Relaxed structures: P-4m2 AlGaAs2(112) [zincblende (110)] on Pnma LaRhO3(100)

1 cell of AlGaAs2(112) on 1 of LaRhO3(100), with [1-10] along [001]; the film is strained by −1.6% and −2.4% in the plane and +1.4% along its normal. The learned potential PET-MAD placed the film on the substrate, for up to three pairs of terminations. DFT then relaxed up to 6 Å on each side of the interface, with the rest of the substrate held and the rest of the film rigid, and the same atoms of each slab alone.

The interface (11 Al, 22 As, 11 Ga, 16 La, 48 O and 16 Rh atoms), relaxed in r2SCAN+rVV10:
124
Lattice="5.5137 0 0 0 7.8813 0 0 0 57.6" pbc="T T F"
O 4.577 0.152 6.867
O 4.574 3.784 6.869
La 5.465 5.908 7.509
O 2.372 1.965 7.68
Rh 2.915 0.082 7.917
Rh 2.913 3.846 7.919
La 5.485 1.969 8.022
O 3.226 5.907 7.961
O 1.098 4.309 8.954
O 1.102 7.502 8.957
O 3.773 0.321 9.687
O 3.771 3.627 9.69
La 2.617 5.912 10.346
O 0.523 1.97 10.436
Rh 0.001 0.001 10.662
Rh 0.002 3.937 10.663
O 4.974 5.91 10.817
La 2.795 1.972 11.081
O 1.662 4.318 11.854
O 1.657 7.504 11.858
O 4.436 0.39 12.416
O 4.436 3.55 12.416
La 0.083 5.911 13.215
O 2.22 1.97 13.432
Rh 2.757 0 13.562
Rh 2.757 3.941 13.562
O 3.294 5.911 13.693
La 5.431 1.97 13.909
O 1.078 4.331 14.708
O 1.078 7.491 14.708
O 3.834 0.39 15.277
O 3.834 3.55 15.277
La 2.674 5.911 16.075
O 0.537 1.97 16.292
Rh 0 0 16.423
Rh 0 3.941 16.423
O 4.977 5.911 16.553
La 2.84 1.97 16.77
O 1.679 4.331 17.568
O 1.679 7.491 17.568
O 4.436 0.39 18.137
O 4.436 3.55 18.137
La 0.083 5.911 18.936
O 2.22 1.97 19.152
Rh 2.757 0 19.283
Rh 2.757 3.941 19.283
O 3.294 5.911 19.414
La 5.431 1.97 19.63
O 1.078 4.331 20.429
O 1.078 7.491 20.429
O 3.834 0.39 20.998
O 3.834 3.55 20.998
La 2.674 5.911 21.796
O 0.537 1.97 22.013
Rh 0 0 22.143
Rh 0 3.941 22.143
O 4.977 5.911 22.274
La 2.84 1.97 22.491
O 1.679 4.331 23.289
O 1.679 7.491 23.289
O 4.42 0.399 23.866
O 4.418 3.541 23.866
La 0.087 5.912 24.624
O 2.147 1.97 24.847
Rh 2.714 0.024 25.017
Rh 2.713 3.915 25.018
O 3.278 5.91 25.109
La 5.367 1.97 25.409
O 1.015 4.306 26.12
O 1.02 7.515 26.119
O 3.714 0.457 26.801
O 3.715 3.482 26.803
La 2.767 5.912 27.454
O 0.543 1.971 27.814
Rh 5.46 0.004 27.896
Rh 5.467 3.939 27.895
O 5.07 5.911 28.196
La 2.772 1.964 28.363
O 1.597 4.477 28.978
O 1.597 7.35 28.978
Al 0.672 5.912 29.77
As 4.563 3.965 30.27
As 4.582 7.828 30.291
Ga 0.089 1.961 30.887
As 1.646 5.896 32.13
Al 3.13 4.038 32.228
Ga 3.091 7.774 32.238
As 1.893 1.976 32.397
Ga 0.44 5.907 34.242
As 4.528 7.863 34.241
Al 0.391 1.967 34.322
As 4.526 3.952 34.25
As 1.784 1.95 36.3
Ga 3.175 3.934 36.294
As 1.782 5.915 36.289
Al 3.197 7.872 36.295
Ga 0.418 1.971 38.323
As 4.539 3.952 38.319
Al 0.44 5.909 38.325
As 4.541 7.868 38.329
As 1.782 1.989 40.348
Ga 3.175 0.007 40.353
Al 3.197 3.946 40.355
As 1.784 5.905 40.359
As 4.539 0.026 42.378
Al 0.44 1.983 42.384
As 4.541 3.942 42.388
Ga 0.418 5.926 42.382
Al 3.197 0.02 44.414
As 1.784 1.979 44.418
Ga 3.175 3.963 44.412
As 1.782 5.944 44.407
Ga 0.402 1.992 46.417
Al 0.42 5.922 46.414
As 4.521 0.007 46.457
As 4.505 3.966 46.465
As 1.78 1.985 48.443
As 1.793 5.917 48.431
Ga 3.198 0.018 48.554
Al 3.204 3.944 48.574
Ga 0.003 5.927 50.045
Al 5.512 1.97 50.062
As 4.351 3.952 50.745
As 4.324 -0.001 50.754

The strained slab of P-4m2 AlGaAs2(112) [zincblende (110)] alone (11 Al, 22 As and 11 Ga atoms), relaxed in r2SCAN+rVV10:
44
Lattice="5.5137 0 0 0 7.8813 0 0 0 34.56" pbc="T T F"
As 4.355 3.933 6.872
As 4.332 7.879 6.869
Ga 0.013 1.957 7.569
Al 0.01 5.912 7.568
Al 3.215 3.938 9.052
Ga 3.204 7.872 9.071
As 1.794 1.968 9.19
As 1.787 5.902 9.187
Al 0.425 1.966 11.217
As 4.51 3.926 11.162
Ga 0.408 5.9 11.215
As 4.521 7.88 11.163
As 1.787 1.945 13.226
Ga 3.178 3.929 13.219
As 1.785 5.91 13.215
Al 3.2 7.867 13.221
Ga 0.422 1.966 15.249
As 4.542 3.947 15.245
Al 0.443 5.904 15.251
As 4.544 7.863 15.255
Ga 3.178 0.002 17.278
As 1.785 1.984 17.274
Al 3.2 3.941 17.28
As 1.787 5.9 17.285
As 4.542 0.021 19.304
Al 0.443 1.978 19.31
As 4.544 3.937 19.314
Ga 0.422 5.921 19.308
Al 3.2 0.015 21.339
As 1.787 1.974 21.344
Ga 3.178 3.957 21.337
As 1.785 5.939 21.333
Ga 0.405 1.986 23.343
Al 0.423 5.917 23.34
As 4.524 0.002 23.383
As 4.508 3.961 23.391
As 1.783 1.98 25.369
As 1.796 5.912 25.357
Ga 3.201 0.013 25.479
Al 3.208 3.939 25.5
Al 0.002 1.965 26.988
Ga 0.006 5.922 26.971
As 4.354 3.947 27.67
As 4.327 7.876 27.679

The interface (11 Al, 22 As, 11 Ga, 16 La, 48 O and 16 Rh atoms), relaxed in r2SCAN+rVV10:
124
Lattice="5.5137 0 0 0 7.8813 0 0 0 57.6" pbc="T T F"
O 0.769 3.782 6.799
O 4.546 7.867 6.81
O 2.494 1.834 7.493
La 5.409 5.768 7.621
La 5.453 1.83 7.889
Rh 2.443 3.696 7.945
O 3.092 5.752 7.922
Rh 2.888 7.808 7.882
O 1.068 7.503 8.89
O 1.229 4.506 9.238
O 4.052 3.386 9.299
O 3.78 0.299 9.623
O 0.588 1.946 10.365
La 2.694 5.976 10.398
Rh 0.016 0.002 10.622
Rh 0.024 3.881 10.665
O 5.002 5.882 10.774
La 2.872 2.018 10.981
O 1.665 4.33 11.844
O 1.663 7.54 11.814
O 4.436 0.39 12.375
O 4.436 3.55 12.375
La 0.083 5.911 13.173
O 2.22 1.97 13.39
Rh 2.757 0 13.521
Rh 2.757 3.941 13.521
O 3.294 5.911 13.651
La 5.431 1.97 13.868
O 1.078 4.331 14.666
O 1.078 7.491 14.666
O 3.834 0.39 15.235
O 3.834 3.55 15.235
La 2.674 5.911 16.034
O 0.537 1.97 16.25
Rh 0 0 16.381
Rh 0 3.941 16.381
O 4.977 5.911 16.512
La 2.84 1.97 16.728
O 1.679 4.331 17.527
O 1.679 7.491 17.527
O 4.436 0.39 18.096
O 4.436 3.55 18.096
La 0.083 5.911 18.894
O 2.22 1.97 19.111
Rh 2.757 0 19.241
Rh 2.757 3.941 19.241
O 3.294 5.911 19.372
La 5.431 1.97 19.588
O 1.078 4.331 20.387
O 1.078 7.491 20.387
O 3.834 0.39 20.956
O 3.834 3.55 20.956
La 2.674 5.911 21.755
O 0.537 1.97 21.971
Rh 0 0 22.102
Rh 0 3.941 22.102
O 4.977 5.911 22.233
La 2.84 1.97 22.449
O 1.679 4.331 23.248
O 1.679 7.491 23.248
O 4.436 0.348 23.812
O 4.432 3.56 23.8
La 0.119 5.881 24.636
O 2.236 1.984 24.848
Rh 2.773 3.978 24.966
Rh 2.743 7.861 24.973
La 5.436 1.916 25.24
O 3.32 5.925 25.21
O 1.096 7.472 26.11
O 1.212 4.407 26.281
O 3.926 3.558 26.526
O 3.723 0.364 26.799
O 0.435 2.086 27.538
La 2.607 5.995 27.55
Rh 5.422 4.009 27.907
Rh 5.42 0.194 28.007
La 2.744 2.084 28.03
O 4.926 6.058 28.398
O 1.708 7.761 29.042
O 3.779 4.031 29.148
Al 4.849 5.229 30.06
As 0.925 3.375 30.231
Ga 5.124 1.28 30.332
As 0.916 7.181 30.653
Al 2.331 3.566 32.229
As 3.685 1.556 32.278
As 3.818 5.46 32.299
Ga 2.443 7.403 32.481
Al 5.081 1.525 34.306
As 1.03 3.451 34.308
Ga 5.139 5.4 34.341
As 0.954 7.418 34.379
As 3.756 1.487 36.365
Ga 2.365 3.47 36.359
As 3.758 5.452 36.355
Al 2.343 7.409 36.361
Ga 5.122 1.507 38.388
As 1.001 3.489 38.384
Al 5.1 5.446 38.39
As 0.999 7.405 38.395
As 3.758 1.525 40.414
Al 2.343 3.483 40.42
As 3.756 5.442 40.424
Ga 2.365 7.425 40.418
Al 5.1 1.52 42.449
Ga 5.122 5.462 42.447
As 1.001 7.444 42.443
As 0.999 3.479 42.454
As 3.756 1.516 44.483
Ga 2.365 3.499 44.477
As 3.758 5.481 44.473
Al 2.343 7.438 44.479
Ga 5.138 1.528 46.482
As 1.035 3.503 46.531
Al 5.12 5.459 46.479
As 1.019 7.425 46.522
As 3.76 1.522 48.508
As 3.747 5.453 48.496
Al 2.335 3.48 48.639
Ga 2.342 7.436 48.619
Al 0.027 1.507 50.128
Ga 0.024 5.464 50.11
As 1.189 3.489 50.81
As 1.216 7.417 50.819
